Relaxed structures: Ag(001) on ZrO2(101) (tetragonal zirconia structure)

The metal film is strained to fit the substrate, and the learned potential PET-MAD placed it. DFT then relaxed the substrate's upper half and the film's two nearest planes, with the rest of the film rigid.

The substrate's slab alone (72 O and 36 Zr atoms), relaxed in r2SCAN+rVV10:
108
Lattice="-6.3211 10.7805 0 -6.3211 -10.7805 0 0 0 26.8651" pbc="T T F"
O -7.342 -8.796 5.5
O -7.342 -5.202 5.5
O -7.342 -1.609 5.5
O -1.021 -1.609 5.5
O -7.342 1.985 5.5
O -7.342 5.578 5.5
O -4.515 -7.143 5.751
O -4.515 -3.549 5.751
O -10.836 0.044 5.751
O -4.515 0.044 5.751
O -4.515 3.638 5.751
O -4.515 7.231 5.751
Zr -5.489 -8.908 6.36
Zr -5.489 -5.314 6.36
Zr -5.489 -1.721 6.36
Zr -5.489 1.873 6.36
Zr -5.489 5.466 6.36
Zr -5.489 9.06 6.36
Zr -8.568 -3.668 6.455
Zr -2.247 -3.668 6.455
Zr -8.568 -0.074 6.455
Zr -2.247 -0.074 6.455
Zr -8.568 3.52 6.455
Zr -2.247 3.519 6.455
O -9.403 -5.397 7.049
O -9.403 -1.803 7.049
O -3.082 -1.803 7.049
O -9.403 1.79 7.049
O -3.082 1.79 7.049
O -9.403 5.384 7.049
O -6.687 -7.078 7.276
O -6.687 -3.484 7.276
O -6.687 0.109 7.276
O -0.366 0.109 7.276
O -6.687 3.703 7.276
O -6.687 7.296 7.276
O -5.256 -8.886 8.438
O -5.257 -5.293 8.438
O -11.578 -1.7 8.438
O -5.256 -1.7 8.438
O -5.257 1.894 8.438
O -5.256 5.487 8.438
O -8.82 -3.594 8.737
O -2.499 -3.594 8.737
O -8.82 0 8.737
O -2.499 0 8.737
O -8.82 3.594 8.737
O -2.499 3.594 8.737
Zr -6.514 -7.187 9.327
Zr -3.353 -5.39 9.327
Zr -6.514 -3.594 9.327
Zr -9.674 -1.797 9.327
Zr -3.353 -1.797 9.327
Zr -6.514 0 9.327
Zr -0.193 0 9.327
Zr -9.674 1.797 9.327
Zr -3.353 1.797 9.327
Zr -6.514 3.594 9.327
Zr -3.353 5.39 9.327
Zr -6.514 7.187 9.327
O -7.405 -5.387 9.935
O -7.405 -1.793 9.935
O -1.084 -1.793 9.935
O -7.405 1.8 9.935
O -1.084 1.8 9.935
O -7.405 5.394 9.935
O -4.619 -7.09 10.213
O -4.619 -3.496 10.213
O -10.94 0.097 10.213
O -4.619 0.098 10.213
O -4.619 3.691 10.213
O -4.619 7.285 10.213
O -9.519 -5.284 11.379
O -3.198 -5.284 11.379
O -9.519 -1.69 11.379
O -3.198 -1.69 11.379
O -9.519 1.903 11.379
O -3.198 1.903 11.379
O -6.782 -7.188 11.605
O -6.782 -3.595 11.605
O -6.782 -0.001 11.605
O -0.461 -0.001 11.605
O -6.782 3.593 11.605
O -6.782 7.186 11.605
Zr -7.636 -5.45 12.194
Zr -7.636 -1.856 12.194
Zr -1.315 -1.856 12.194
Zr -7.636 1.737 12.194
Zr -1.315 1.737 12.194
Zr -7.636 5.331 12.194
Zr -4.395 -7.122 12.296
Zr -4.395 -3.528 12.296
Zr -10.716 0.065 12.296
Zr -4.395 0.065 12.296
Zr -4.395 3.659 12.296
Zr -4.395 7.252 12.296
O -5.363 -8.943 12.909
O -5.363 -5.35 12.909
O -5.363 -1.756 12.909
O -5.363 1.837 12.909
O -5.363 5.431 12.909
O -5.363 9.024 12.909
O -8.853 -3.426 13.143
O -2.532 -3.426 13.144
O -8.853 0.168 13.144
O -2.532 0.167 13.143
O -8.853 3.761 13.144
O -2.532 3.761 13.144

The strained film alone (60 Ag atoms), relaxed in r2SCAN+rVV10:
60
Lattice="-6.3211 10.7805 0 -6.3211 -10.7805 0 0 0 26.8651" pbc="T T F"
Ag -5.181 -7.506 15.687
Ag -7.288 -5.35 15.687
Ag -9.395 -3.194 15.687
Ag -5.181 -3.194 15.687
Ag -11.502 -1.038 15.687
Ag -7.288 -1.038 15.687
Ag -3.074 -1.038 15.687
Ag -9.395 1.118 15.687
Ag -5.181 1.118 15.687
Ag -0.967 1.118 15.687
Ag -7.288 3.274 15.687
Ag -3.074 3.274 15.687
Ag -9.395 5.43 15.687
Ag -5.181 5.43 15.687
Ag -7.288 7.586 15.687
Ag -7.288 -7.506 17.552
Ag -9.395 -5.35 17.552
Ag -5.181 -5.35 17.552
Ag -7.288 -3.194 17.552
Ag -3.074 -3.193 17.552
Ag -9.395 -1.037 17.552
Ag -5.181 -1.037 17.552
Ag -0.967 -1.037 17.552
Ag -11.502 1.119 17.552
Ag -7.288 1.119 17.552
Ag -3.074 1.119 17.552
Ag -9.395 3.275 17.552
Ag -5.181 3.275 17.552
Ag -7.288 5.431 17.552
Ag -5.181 7.587 17.552
Ag -5.179 -7.503 19.454
Ag -7.286 -5.347 19.454
Ag -9.393 -3.191 19.454
Ag -5.179 -3.191 19.454
Ag -11.5 -1.035 19.454
Ag -7.286 -1.035 19.454
Ag -3.072 -1.035 19.454
Ag -9.393 1.122 19.454
Ag -5.179 1.122 19.454
Ag -0.965 1.121 19.454
Ag -7.286 3.278 19.454
Ag -3.072 3.278 19.454
Ag -9.393 5.434 19.454
Ag -5.179 5.434 19.454
Ag -7.286 7.59 19.454
Ag -7.286 -7.503 21.492
Ag -9.393 -5.347 21.492
Ag -5.179 -5.347 21.492
Ag -7.286 -3.191 21.492
Ag -3.072 -3.191 21.492
Ag -9.393 -1.035 21.492
Ag -5.179 -1.034 21.492
Ag -0.965 -1.034 21.492
Ag -11.5 1.122 21.492
Ag -7.286 1.122 21.492
Ag -3.072 1.122 21.492
Ag -9.393 3.278 21.492
Ag -5.179 3.278 21.492
Ag -7.286 5.434 21.492
Ag -5.179 7.59 21.492
